Relaxed structures from a DFT study of interstitial H in amorphous InGaZnO4 of low density (5.53 g/cm³)

They can include metastable forms and reference structures, such as a clean host or a free molecule. Learned potentials proposed many of the starting structures, and made any amorphous part.

A periodic cell (24 Ga, 1 H, 24 In, 96 O and 24 Zn atoms, charge -1), relaxed in r2SCAN:
169
Lattice="13.0894 0 0 0 13.0894 0 0 0 13.0894" pbc="T T T"
O 7.703 2.11 0.026
In 1.446 7.375 0.039
Ga 9.454 2.489 0.059
Ga 4.05 0.795 0.164
Zn 0.914 4.31 0.163
O 9.922 6.93 0.234
O 8.062 9.564 0.153
O 9.569 4.33 0.292
In 9.792 10.8 0.346
O 11.637 12.014 0.32
O 4.749 2.497 0.402
In 13.082 10.351 0.548
Zn 11.608 7.587 0.881
O 4.232 10.566 0.891
O 0.086 6.058 0.982
Zn 5.828 11.695 1.04
O 5.435 8.163 1.088
Ga 6.438 2.133 1.237
O 1.517 8.926 1.349
Zn 2.58 11.234 1.422
O 2.868 0.267 1.468
O 10.373 1.824 1.502
O 11.312 9.484 1.512
O 2.101 3.618 1.634
Zn 7.326 8.739 1.665
O 0.093 1.101 1.764
Zn 4.028 3.703 1.929
O 4.239 5.595 1.912
In 9.308 5.733 1.921
O 6.027 0.429 1.998
O 9.324 12.066 1.983
O 7.505 6.783 2.144
In 11.268 0.023 2.208
Ga 5.662 6.657 2.163
O 0.833 11.449 2.159
O 6.586 10.538 2.412
Zn 4.684 9.407 2.506
Ga 0.919 2.552 2.578
O 5.971 3.247 2.653
O 12.568 3.701 2.802
Ga 10.899 2.896 2.892
O 11.077 6.845 2.921
In 12.97 5.713 3.037
Ga 8.112 11.343 3.109
O 9.754 4.241 3.334
Zn 1.686 8.671 3.262
O 3.11 9.966 3.43
Zn 2.622 0.412 3.473
Zn 3.292 6.004 3.588
In 11.135 9.681 3.564
O 9 9.809 3.612
O 1.548 6.787 3.745
O 4.842 7.526 3.703
Ga 5.817 0.232 3.776
O 11.652 11.706 3.791
Ga 0.364 11.394 3.885
O 11.181 1.404 3.975
O 1.791 2.021 4.082
Ga 6.418 3.293 4.42
O 7.343 12.415 4.449
O 4.222 12.738 4.386
O 0.261 9.588 4.472
O 3.62 4.368 4.629
Ga 10.953 6.756 4.845
O 1.642 12.244 4.838
O 8.116 2.587 4.875
O 7.422 7.79 5.015
O 5.778 1.634 5.084
O 12.451 5.739 5.146
Ga 5.642 8.167 5.235
Ga 8.793 8.935 5.237
In 3.482 10.876 5.217
O 6.302 4.844 5.33
O 10.639 8.535 5.272
In 9.388 4.051 5.511
O 9.411 6.067 5.453
O 5.369 9.956 5.519
Zn 2.377 3.172 5.596
Ga 11.3 1.295 5.794
Zn 1.187 6.335 5.848
In 7.94 0.832 5.913
Ga 4.517 5.309 6.012
Zn 6.78 11.019 6.214
O 10.994 3.083 6.276
O 3.038 6.54 6.279
O 9.849 0.326 6.433
Ga 0.698 9.575 6.352
In 4.501 0.791 6.549
In 7.515 6.231 6.524
O 2.516 9.616 6.638
O 8.357 10.068 6.575
O 5.495 6.951 6.67
O 2.677 1.664 6.823
In 1.346 13.041 6.775
O 12.746 1.133 6.885
O 1.289 4.409 6.929
O 0.309 7.867 6.86
O 3.452 12.116 7.019
O 6.461 12.781 7.017
O 13.062 11.12 7.085
In 12.429 4.034 7.351
O 4.293 4.223 7.461
O 8.493 4.518 7.51
Zn 3.816 7.558 7.692
O 11.504 5.819 8.016
O 8.45 7.354 8.02
Ga 12.229 7.488 8.158
Zn 8.924 9.21 8.255
Zn 9.588 0.145 8.361
Zn 2.625 4.692 8.355
In 3.343 10.623 8.437
O 8.066 1.396 8.491
In 11.567 11.075 8.539
O 11.103 8.915 8.583
O 4.706 9.071 8.559
O 5.028 1.364 8.671
Ga 6.573 0.355 8.795
O 9.431 11.217 8.766
O 1.363 0.093 8.944
In 9.59 5.895 8.883
Zn 12.791 1.19 9.02
Zn 5.049 3.398 8.963
Zn 8.141 3.299 9.057
O 11.242 0.043 9.287
O 12.353 3.058 9.253
O 2.861 6.5 9.299
O 1.782 9.969 9.584
In 3.04 1.14 9.655
O 3.198 3.233 9.832
O 0.037 7.381 9.839
O 6.556 4.026 9.893
Zn 1.867 8.138 9.937
Ga 5.825 8.739 9.982
O 3.615 12.146 10.041
O 6.623 12.099 10.004
O 7.648 9.125 10.064
O 9.564 4.182 10.163
O 5.429 7.018 10.496
O 12.286 10.835 10.505
Ga 11.181 3.321 10.639
O 10.181 6.985 10.648
In 8.429 11.034 10.594
In 1.135 11.695 10.6
In 11.626 8.755 10.75
Zn 0.051 5.763 10.892
Ga 6.326 5.442 11.035
Ga 3.599 6.322 11.036
Ga 5.095 11.734 11.048
O 0.089 0.471 11.251
O 5.244 9.933 11.286
O 9.972 9.683 11.544
In 11.177 12.973 11.47
O 11.705 4.815 11.605
O 10.522 1.96 11.682
O 7.887 6.077 11.723
Zn 3.7 3.275 11.788
O 4.62 4.971 11.781
O 3.006 7.958 11.795
In 8.6 8.067 11.841
O 2.888 1.361 11.879
Ga 9.875 5.51 11.942
O 1.747 5.606 11.854
O 9.252 12.308 11.938
O 12.767 8.475 12.488
H 0.514 2.874 12.642
O 5.311 12.741 12.553
O 1.487 11.582 12.656
Zn 4.353 9.041 12.772
In 1.055 0.656 13.088

A periodic cell (24 Ga, 1 H, 24 In, 96 O and 24 Zn atoms, charge -1), relaxed in HSE06:
169
Lattice="13.0894 0 0 0 13.0894 0 0 0 13.0894" pbc="T T T"
In 1.02 0.507 0.037
In 1.434 7.403 0.032
O 7.674 2.133 0.069
Ga 9.425 2.505 0.075
Zn 0.973 4.304 0.124
Ga 3.999 0.687 0.232
O 9.904 6.93 0.193
O 8.092 9.548 0.154
O 9.536 4.343 0.254
In 9.781 10.807 0.343
O 11.615 12.013 0.334
O 4.717 2.41 0.437
In 13.045 10.32 0.58
Zn 11.578 7.578 0.878
O 4.219 10.541 0.897
O 0.103 6.075 0.972
O 5.44 8.147 1.047
Zn 5.817 11.664 1.079
Ga 6.42 2.072 1.28
O 1.488 8.918 1.371
O 10.354 1.826 1.506
O 11.288 9.482 1.538
Zn 2.562 11.166 1.501
O 2.903 0.158 1.595
O 2.112 3.599 1.62
Zn 7.315 8.718 1.635
O 0.076 1.089 1.739
O 4.26 5.546 1.892
In 9.291 5.709 1.877
Zn 4.012 3.658 2.023
O 9.323 12.058 1.987
O 6.041 0.391 2.053
Ga 5.66 6.632 2.087
O 7.496 6.748 2.108
In 11.249 0.027 2.213
O 0.788 11.419 2.182
O 6.597 10.503 2.421
Ga 0.907 2.543 2.534
Zn 4.664 9.373 2.487
O 5.933 3.177 2.698
O 12.565 3.696 2.772
O 11.023 6.787 2.836
Ga 10.9 2.896 2.89
In 12.957 5.705 2.987
Ga 8.098 11.355 3.109
O 9.732 4.224 3.316
Zn 1.65 8.685 3.28
Zn 3.291 6.007 3.525
O 3.105 9.964 3.452
Zn 2.633 0.417 3.554
O 4.848 7.525 3.634
In 11.11 9.748 3.569
O 9.002 9.857 3.647
O 1.551 6.78 3.729
Ga 5.82 0.218 3.829
O 11.656 11.734 3.817
Ga 0.364 11.407 3.918
O 11.201 1.409 3.971
O 1.787 2.05 4.039
Ga 6.438 3.257 4.45
O 0.279 9.61 4.519
O 7.356 12.413 4.462
O 4.238 12.727 4.452
O 3.601 4.429 4.642
Ga 10.896 6.747 4.744
O 8.129 2.569 4.899
O 1.64 12.236 4.882
O 12.415 5.793 5.04
O 7.458 7.762 4.969
O 5.793 1.616 5.131
Ga 5.694 8.169 5.129
O 10.634 8.519 5.201
Ga 8.799 8.933 5.229
In 3.492 10.867 5.236
O 6.299 4.801 5.367
O 9.406 6.044 5.444
In 9.409 4.034 5.506
O 5.381 9.937 5.471
Zn 2.338 3.187 5.574
Ga 11.324 1.295 5.791
Zn 1.109 6.371 5.76
In 7.948 0.814 5.933
Ga 4.53 5.309 6.018
O 11.032 3.09 6.249
Zn 6.772 10.984 6.25
O 9.864 0.345 6.425
O 2.95 6.503 6.411
Ga 0.735 9.575 6.388
In 7.508 6.217 6.494
In 4.496 0.781 6.587
O 5.452 6.972 6.554
O 8.333 10.002 6.594
O 2.675 1.649 6.722
O 2.575 9.56 6.678
O 1.204 4.434 6.833
In 1.367 13.06 6.822
O 12.741 1.099 6.918
O 0.306 7.876 6.873
O 3.435 12.1 7.023
O 6.484 12.749 7.027
O 0.016 11.105 7.135
In 12.417 3.99 7.415
O 4.206 4.28 7.496
O 8.505 4.511 7.477
Zn 3.797 7.85 7.473
Zn 2.582 5.215 8.004
O 11.511 5.803 8.014
O 8.398 7.303 8.016
Ga 12.213 7.482 8.154
Zn 8.933 9.156 8.258
Zn 9.622 0.175 8.353
O 8.076 1.405 8.465
O 4.802 9.192 8.487
In 3.4 10.698 8.504
In 11.558 11.061 8.527
O 5.04 1.351 8.63
O 11.07 8.898 8.55
O 9.451 11.237 8.72
Ga 6.587 0.367 8.785
In 9.589 5.882 8.853
O 1.431 0.106 9.012
Zn 8.098 3.32 9.03
Zn 4.954 3.404 8.973
Zn 12.817 1.156 9.093
O 11.246 0.025 9.32
O 12.328 3.024 9.279
O 2.835 6.62 9.332
O 1.846 10.028 9.613
O 6.519 4.086 9.836
O 0.017 7.405 9.835
In 3.101 1.062 9.871
Ga 5.863 8.775 9.928
Zn 1.84 8.197 9.962
O 7.688 9.151 10.03
O 3.774 12.147 10.043
O 6.711 12.154 10.036
O 9.545 4.19 10.136
O 3.441 3.039 10.168
O 5.431 7.073 10.412
O 12.289 10.758 10.449
In 8.491 11.047 10.546
Ga 11.153 3.339 10.65
O 10.167 7.008 10.601
In 1.063 11.675 10.622
In 11.606 8.735 10.742
Zn 0.056 5.781 10.908
Ga 6.339 5.522 10.955
Ga 3.594 6.366 11.031
Ga 5.213 11.743 11.086
O 0.034 0.421 11.283
O 5.313 9.938 11.272
O 9.979 9.7 11.536
In 11.127 13.024 11.502
O 11.666 4.856 11.561
O 10.48 1.985 11.691
O 7.892 6.122 11.673
O 4.701 5.12 11.834
O 3.001 7.99 11.813
In 8.611 8.089 11.817
Zn 4.054 3.318 11.929
Ga 9.85 5.533 11.905
O 1.752 5.661 11.855
O 9.243 12.3 11.941
O 2.764 1.039 12.012
O 12.738 8.471 12.494
H 0.434 2.934 12.584
O 5.347 12.731 12.605
Zn 4.375 9.059 12.735
O 1.422 11.491 12.664

A periodic cell (24 Ga, 1 H, 24 In, 96 O and 24 Zn atoms, charge -1), relaxed in r2SCAN:
169
Lattice="13.0894 0 0 0 13.0894 0 0 0 13.0894" pbc="T T T"
O 7.866 9.498 0.049
Ga 3.973 0.831 0.11
O 7.718 1.897 0.076
In 1.027 0.269 0.226
O 9.524 4.156 0.178
Zn 3.806 4.164 0.282
O 9.727 6.772 0.312
In 9.606 10.707 0.278
O 11.444 11.966 0.384
O 4.763 2.436 0.529
In 12.855 10.314 0.553
O 1.958 3.868 0.859
Zn 11.412 7.491 0.916
O 4.184 10.521 0.858
O 13.032 6.17 1.027
O 5.105 8.023 1.039
Zn 5.724 11.685 1.076
O 10.481 1.572 1.32
Ga 6.428 2.023 1.26
O 2.854 0.053 1.41
O 1.37 9.009 1.374
O 11.081 9.433 1.447
Zn 2.446 10.996 1.395
Zn 7.08 8.589 1.479
O 0.323 1.74 1.678
In 8.951 5.435 1.877
O 7.248 6.697 1.94
O 8.928 11.912 1.904
O 4.224 5.217 1.975
O 0.65 11.675 2.025
O 6.032 0.341 2.059
Ga 5.442 6.531 2.087
Ga 11.782 2.341 2.338
Ga 1.679 2.834 2.312
In 10.763 12.779 2.286
O 6.451 10.342 2.414
Zn 4.611 9.359 2.488
O 6.311 3.198 2.726
O 11.641 4.064 2.836
Zn 4.414 3.596 3.062
In 12.982 5.729 3.099
O 3.106 2.185 3.192
O 11.388 7.225 3.215
Ga 7.957 11.073 3.188
Zn 1.594 8.704 3.278
Zn 2.817 0.29 3.381
O 3.038 10.014 3.377
In 11.141 9.39 3.569
O 4.858 7.46 3.713
O 9.015 9.704 3.724
Ga 5.917 0.203 3.838
O 11.464 1.14 3.763
O 1.518 6.859 3.786
Ga 0.24 11.504 3.795
O 11.488 11.478 3.753
O 1.015 3.775 3.885
Zn 3.299 6.283 4.066
H 0.134 3.483 4.171
In 9.895 4.018 4.202
O 0.26 9.698 4.427
Ga 6.848 3.226 4.47
O 7.376 12.299 4.498
O 4.338 12.7 4.48
O 8.5 2.485 4.714
O 3.755 4.461 4.709
O 1.58 12.402 4.654
Ga 11.002 6.791 5.047
O 7.53 7.638 5
O 6.013 1.628 5.128
Ga 5.763 8.063 5.25
In 3.52 10.854 5.188
O 12.485 5.727 5.302
O 6.437 4.702 5.403
O 9.608 5.694 5.392
Ga 8.789 8.892 5.381
O 10.619 8.521 5.53
O 5.383 9.855 5.466
Ga 11.312 1.324 5.617
Zn 2.327 3.418 5.605
O 11.134 3.16 5.698
In 8.01 0.819 5.921
Zn 1.205 6.398 5.969
Ga 4.723 5.242 6.149
O 3.13 6.591 6.163
Zn 6.688 11.043 6.225
O 2.644 1.678 6.295
Ga 0.666 9.675 6.299
O 9.927 0.393 6.438
In 4.499 0.866 6.539
In 7.765 6.029 6.451
O 2.477 9.691 6.575
O 8.232 10.072 6.618
O 12.774 1.171 6.693
O 5.62 6.864 6.704
In 1.37 13.07 6.702
O 0.276 7.967 6.819
O 1.224 4.498 6.945
O 13.029 11.217 7.019
O 3.394 12.177 6.979
O 6.453 12.817 7.026
In 12.243 4.212 7.062
O 4.263 4.213 7.544
Zn 3.882 7.487 7.706
O 8.723 7.403 7.769
O 8.399 4.609 7.862
O 11.538 5.904 8.107
Ga 12.155 7.624 8.091
Zn 8.913 9.251 8.248
Zn 9.575 0.263 8.405
Zn 2.511 4.601 8.403
In 3.283 10.678 8.408
O 4.645 9.114 8.49
In 11.539 11.168 8.495
O 8.021 1.438 8.575
O 11.057 9.029 8.593
Zn 12.707 1.307 8.707
O 4.914 1.358 8.671
O 9.398 11.322 8.739
Ga 6.501 0.405 8.8
O 1.283 0.239 8.918
O 12.049 3.094 8.94
In 9.593 5.936 8.93
O 11.275 0.108 9.242
Zn 8.018 3.344 9.233
Zn 4.862 3.37 9.159
O 2.769 6.558 9.212
O 1.632 10.063 9.45
O 2.966 3.25 9.74
O 13.063 7.524 9.769
In 2.905 1.211 9.902
Zn 1.819 8.247 9.871
Ga 5.761 8.756 9.91
O 7.602 9.098 9.964
O 6.527 12.111 9.976
O 6.394 3.932 10.106
O 3.512 12.14 10.051
O 5.316 7.026 10.348
O 9.606 4.256 10.362
O 12.186 10.921 10.507
In 8.326 11.056 10.511
Ga 11.2 3.269 10.564
Zn 13.059 5.819 10.567
In 1.082 11.761 10.59
O 10.177 6.911 10.748
In 11.573 8.831 10.727
Ga 6.136 5.482 11.035
Ga 3.407 6.374 10.995
Ga 5.014 11.753 11.053
O 5.213 9.939 11.231
In 11.146 12.903 11.44
O 0.042 0.403 11.495
O 9.854 9.657 11.482
O 10.488 1.886 11.552
O 12.241 4.45 11.557
O 1.606 5.825 11.733
O 7.73 6.096 11.684
O 2.871 8.08 11.704
In 8.525 8.046 11.78
O 4.495 5.202 11.924
Ga 9.547 5.431 11.938
O 9.192 12.268 11.889
O 2.647 1.064 11.976
O 12.594 8.468 12.491
O 1.37 11.293 12.616
O 5.267 12.743 12.56
Zn 4.255 9.066 12.683
Zn 0.518 4.562 12.94
Ga 9.441 2.321 13.047
In 1.298 7.492 13.067

A periodic cell (24 Ga, 1 H, 24 In, 96 O and 24 Zn atoms, charge -1), relaxed in HSE06:
169
Lattice="13.0894 0 0 0 13.0894 0 0 0 13.0894" pbc="T T T"
Ga 3.97 0.826 0.099
O 7.734 1.871 0.113
O 7.901 9.466 0.055
In 1.036 0.274 0.219
O 9.486 4.154 0.17
Zn 3.827 4.158 0.275
O 9.726 6.754 0.315
In 9.608 10.704 0.263
O 11.43 11.957 0.379
O 4.773 2.42 0.513
In 12.846 10.322 0.561
O 1.969 3.852 0.838
Zn 11.4 7.493 0.923
O 4.176 10.518 0.865
O 13.042 6.177 1.039
O 5.111 8.022 1.054
Zn 5.711 11.685 1.074
O 10.499 1.572 1.32
Ga 6.423 2.009 1.267
O 2.849 0.055 1.399
O 1.353 9.015 1.373
O 11.081 9.437 1.449
Zn 2.433 10.994 1.376
Zn 7.085 8.57 1.474
O 0.332 1.738 1.678
In 8.945 5.42 1.877
O 7.247 6.675 1.946
O 8.938 11.898 1.894
O 4.252 5.2 1.96
O 0.646 11.674 2.023
O 6.021 0.331 2.065
Ga 5.442 6.529 2.096
Ga 11.795 2.329 2.348
Ga 1.684 2.842 2.3
In 10.756 12.778 2.271
O 6.456 10.334 2.402
Zn 4.61 9.364 2.487
O 6.306 3.168 2.744
O 11.673 4.047 2.862
Zn 4.413 3.602 3.073
In 12.981 5.743 3.105
O 3.103 2.188 3.18
O 11.398 7.237 3.213
Ga 7.955 11.069 3.17
Zn 1.577 8.714 3.28
Zn 2.812 0.294 3.38
O 3.042 10.003 3.394
In 11.127 9.399 3.563
O 4.866 7.444 3.724
O 9.01 9.71 3.728
O 11.485 11.477 3.725
Ga 5.905 0.195 3.84
O 11.452 1.131 3.762
O 1.515 6.864 3.786
Ga 0.234 11.508 3.79
O 1.029 3.783 3.871
H 0.137 3.513 4.131
Zn 3.294 6.303 4.112
In 9.9 4.016 4.196
O 0.247 9.711 4.432
Ga 6.852 3.214 4.481
O 7.373 12.293 4.479
O 4.332 12.688 4.48
O 8.504 2.484 4.72
O 3.762 4.469 4.723
O 1.56 12.412 4.654
Ga 10.996 6.791 5.033
O 7.532 7.635 5.015
O 6.018 1.609 5.131
In 3.522 10.846 5.192
O 12.48 5.738 5.301
Ga 5.766 8.056 5.256
O 6.448 4.681 5.427
O 9.608 5.691 5.377
Ga 8.787 8.891 5.375
O 10.611 8.518 5.509
O 5.379 9.845 5.475
Ga 11.316 1.332 5.614
Zn 2.32 3.417 5.601
O 11.141 3.166 5.7
In 8.02 0.793 5.878
Zn 1.197 6.41 5.985
Ga 4.736 5.234 6.158
O 3.127 6.594 6.181
Zn 6.689 11.032 6.232
O 2.661 1.672 6.289
Ga 0.65 9.689 6.3
O 9.922 0.413 6.432
In 4.505 0.853 6.541
In 7.779 6.02 6.452
O 2.456 9.725 6.577
O 8.23 10.057 6.618
O 12.775 1.154 6.685
O 5.624 6.855 6.701
In 1.378 13.077 6.697
O 0.267 7.983 6.83
O 1.21 4.493 6.95
O 13.012 11.216 7.035
O 3.397 12.177 6.975
O 6.484 12.82 7.018
In 12.235 4.221 7.065
O 4.268 4.242 7.568
Zn 3.904 7.461 7.738
O 8.73 7.386 7.769
O 8.409 4.621 7.872
O 11.541 5.91 8.109
Ga 12.152 7.63 8.1
Zn 8.914 9.235 8.243
Zn 9.581 0.277 8.397
Zn 2.513 4.588 8.403
In 3.276 10.686 8.406
O 4.637 9.127 8.496
In 11.53 11.17 8.498
O 4.931 1.35 8.647
O 8.031 1.441 8.618
O 11.054 9.029 8.599
Zn 12.698 1.302 8.693
O 9.405 11.328 8.724
Ga 6.519 0.407 8.791
O 1.284 0.232 8.918
O 12.036 3.092 8.934
In 9.602 5.936 8.932
Zn 4.86 3.349 9.159
Zn 8.016 3.352 9.238
O 2.762 6.564 9.232
O 11.272 0.104 9.252
O 1.657 10.08 9.477
O 2.963 3.213 9.724
O 13.052 7.538 9.778
In 2.9 1.19 9.899
Zn 1.811 8.259 9.896
Ga 5.758 8.773 9.91
O 7.599 9.112 9.961
O 6.546 12.118 9.973
O 3.542 12.152 10.028
O 6.387 3.951 10.099
O 5.311 7.045 10.346
O 9.614 4.267 10.368
O 12.185 10.916 10.492
In 8.341 11.063 10.485
Ga 11.201 3.276 10.567
Zn 13.056 5.83 10.576
In 1.058 11.76 10.592
O 10.164 6.912 10.746
In 11.571 8.843 10.728
Ga 6.127 5.499 11.021
Ga 3.398 6.39 11.007
Ga 5.03 11.76 11.037
O 5.218 9.949 11.233
In 11.141 12.916 11.441
O 0.034 0.387 11.507
O 12.258 4.441 11.548
O 9.852 9.657 11.468
O 10.494 1.895 11.562
O 1.595 5.854 11.743
O 7.718 6.116 11.674
O 2.866 8.083 11.727
In 8.533 8.05 11.761
O 4.489 5.212 11.909
Ga 9.519 5.433 11.939
O 9.204 12.252 11.871
O 2.645 1.049 11.965
O 12.585 8.484 12.49
O 1.348 11.3 12.614
O 5.258 12.736 12.552
Zn 4.268 9.068 12.686
Zn 0.527 4.577 12.942
Ga 9.443 2.321 13.056
In 1.277 7.51 13.07

A periodic cell (24 Ga, 24 In, 96 O and 24 Zn atoms), relaxed in r2SCAN:
168
Lattice="13.0894 0 0 0 13.0894 0 0 0 13.0894" pbc="T T T"
Ga 9.502 2.465 0.057
In 1.046 0.285 0.205
Ga 4.02 0.825 0.171
O 7.764 2.072 0.157
Zn 3.868 4.176 0.19
O 9.612 4.315 0.224
O 9.852 6.914 0.212
O 8 9.5 0.201
In 9.679 10.792 0.342
O 11.524 12.046 0.423
In 12.925 10.366 0.581
O 4.761 2.437 0.666
O 2.018 3.746 0.671
Zn 11.543 7.614 0.794
O 4.249 10.466 0.925
O 13.061 6.213 1.015
O 5.412 8.005 1.128
Zn 5.768 11.672 1.143
Ga 6.469 2.038 1.34
O 10.539 1.761 1.419
O 1.392 9.001 1.409
Zn 2.519 10.973 1.435
O 2.885 0.106 1.468
O 11.185 9.48 1.502
O 0.174 1.559 1.628
Zn 7.303 8.595 1.689
O 4.371 5.237 1.855
In 9.393 5.703 1.892
O 9.061 12.013 1.981
O 6.096 0.345 2.117
Ga 1.454 2.799 2.101
O 0.76 11.628 2.079
Ga 5.658 6.474 2.153
O 7.518 6.625 2.153
In 10.887 12.987 2.304
Ga 11.731 2.659 2.531
Zn 4.707 9.322 2.545
O 6.519 10.39 2.485
O 6.234 3.155 2.831
Zn 4.313 3.602 2.93
O 10.6 4.222 2.886
O 0.14 3.719 3.05
O 11.065 7.032 3.027
In 12.847 5.753 3.073
Ga 8.011 11.196 3.214
Zn 1.59 8.684 3.301
Zn 2.747 0.35 3.389
O 2.722 2.345 3.362
O 3.085 9.926 3.422
In 11.117 9.51 3.587
O 4.898 7.412 3.721
O 9.004 9.744 3.709
O 1.431 6.817 3.829
Ga 0.278 11.504 3.821
O 11.535 11.624 3.767
Ga 5.892 0.21 3.895
O 11.326 1.417 3.925
Zn 3.28 6.344 4.04
O 0.216 9.685 4.426
O 4.27 12.754 4.455
Ga 6.695 3.215 4.586
O 3.695 4.487 4.597
O 7.361 12.331 4.56
O 1.588 12.413 4.709
O 8.352 2.467 4.844
In 9.906 3.784 4.785
Ga 10.814 6.717 4.916
O 9.304 5.706 5.048
O 7.461 7.715 5.034
O 5.933 1.606 5.225
Zn 2.312 3.199 5.164
O 12.284 5.655 5.237
In 3.514 10.895 5.184
Ga 5.692 8.078 5.304
O 6.344 4.766 5.387
O 10.589 8.464 5.413
Ga 8.759 8.925 5.37
O 5.357 9.876 5.488
Ga 11.349 1.229 5.776
Zn 1.184 6.326 5.911
In 7.997 0.766 6.024
Ga 4.608 5.231 6.141
O 3.124 6.569 6.148
O 10.957 2.993 6.295
Ga 0.681 9.64 6.304
Zn 6.675 11.003 6.297
In 7.671 6.064 6.447
O 9.928 0.263 6.457
O 2.618 1.771 6.483
O 1.234 4.299 6.564
O 2.486 9.72 6.585
O 8.283 10.11 6.63
In 4.503 0.915 6.657
O 5.571 6.856 6.748
O 12.826 1.123 6.81
O 0.285 7.91 6.757
In 1.385 13.001 6.776
O 13.032 11.185 7.015
O 3.422 12.205 6.999
O 6.442 12.771 7.097
In 12.357 4.157 7.188
O 4.358 3.965 7.401
O 8.5 4.611 7.738
O 8.789 7.399 7.67
Zn 3.88 7.49 7.748
Zn 2.483 3.507 7.815
O 11.606 5.888 8.105
Ga 12.189 7.628 8.072
Zn 8.953 9.244 8.247
Zn 9.615 0.276 8.429
In 3.359 10.685 8.424
O 8.046 1.449 8.503
O 11.074 9.034 8.548
O 4.773 9.183 8.457
In 11.556 11.193 8.499
O 4.982 1.352 8.758
O 9.439 11.345 8.751
Ga 6.553 0.388 8.851
Zn 12.814 1.287 8.873
In 9.635 5.952 8.879
O 1.363 0.169 8.962
O 12.283 3.122 9.092
Zn 8.056 3.374 9.128
Zn 4.851 3.431 9.197
O 2.826 6.825 9.25
O 11.296 0.15 9.288
O 1.675 10.126 9.448
O 2.939 3.078 9.598
O 13.078 7.579 9.752
Zn 1.839 8.335 9.886
Ga 5.842 8.797 9.9
In 3.03 1.071 9.965
O 6.452 4.013 10.001
O 7.695 9.116 9.958
O 3.662 12.086 10.079
O 6.639 12.143 10.069
O 9.65 4.287 10.325
O 5.407 7.075 10.356
Zn 0.048 5.862 10.531
O 12.192 10.922 10.499
In 8.429 11.075 10.542
Ga 11.264 3.332 10.62
In 1.065 11.746 10.609
O 10.171 6.968 10.678
In 11.58 8.846 10.709
Ga 6.205 5.52 11.008
Ga 3.474 6.453 10.952
Ga 5.129 11.727 11.127
O 5.377 9.923 11.307
O 0.08 0.429 11.442
O 9.904 9.701 11.539
In 11.168 12.991 11.487
O 10.536 1.982 11.641
O 12.22 4.593 11.591
O 1.655 5.889 11.702
O 7.773 6.135 11.72
O 4.518 5.154 11.78
O 3.018 8.098 11.833
In 8.546 8.106 11.821
Ga 9.599 5.495 11.891
O 9.24 12.317 11.938
O 2.716 1.038 12.013
O 12.684 8.553 12.456
O 1.422 11.334 12.635
O 5.318 12.733 12.636
Zn 4.469 8.997 12.767
Zn 0.581 4.629 12.896
In 1.38 7.534 13.062
